Relaxed point defects in ZrPtGe (Pnma)

Each is one defect in a periodic cell, named by the atoms that it adds and removes. Nearby atoms may have rearranged, and its site needn't be the most stable one. Unless it was free, the lattice is the bulk crystal's, which may come from another functional.

One interstitial He atom (Ge8HePt8Zr8), relaxed in r2SCAN with the lattice free:
25
Lattice="13.4482 0 -0.0467 20.1723 4.0312 -0.07 20.1455 0 7.6358" pbc="T T T"
Pt 7.675 0.853 0.422
Pt 14.399 1.162 0.399
Ge 11.791 0.999 0.842
Ge 18.515 1.017 0.818
Zr 30.034 3.023 1.247
Zr 23.431 3.023 1.283
He 21.411 3.023 1.392
Zr 26.685 3.023 2.336
Zr 33.276 3.023 2.403
Ge 21.854 0.966 2.835
Ge 15.13 1.05 2.859
Pt 24.497 1.001 3.234
Pt 17.773 1.014 3.257
Pt 35.95 3.023 4.095
Pt 29.254 3.023 4.221
Ge 38.579 3.023 4.637
Ge 31.831 3.023 4.696
Zr 20.291 0.998 5.183
Zr 27.015 1.017 5.16
Zr 30.379 1.001 6.138
Zr 23.655 1.014 6.161
Ge 35.248 3.023 6.525
Ge 41.922 3.023 6.577
Pt 46.008 3.023 7.019
Pt 39.33 3.023 7.084
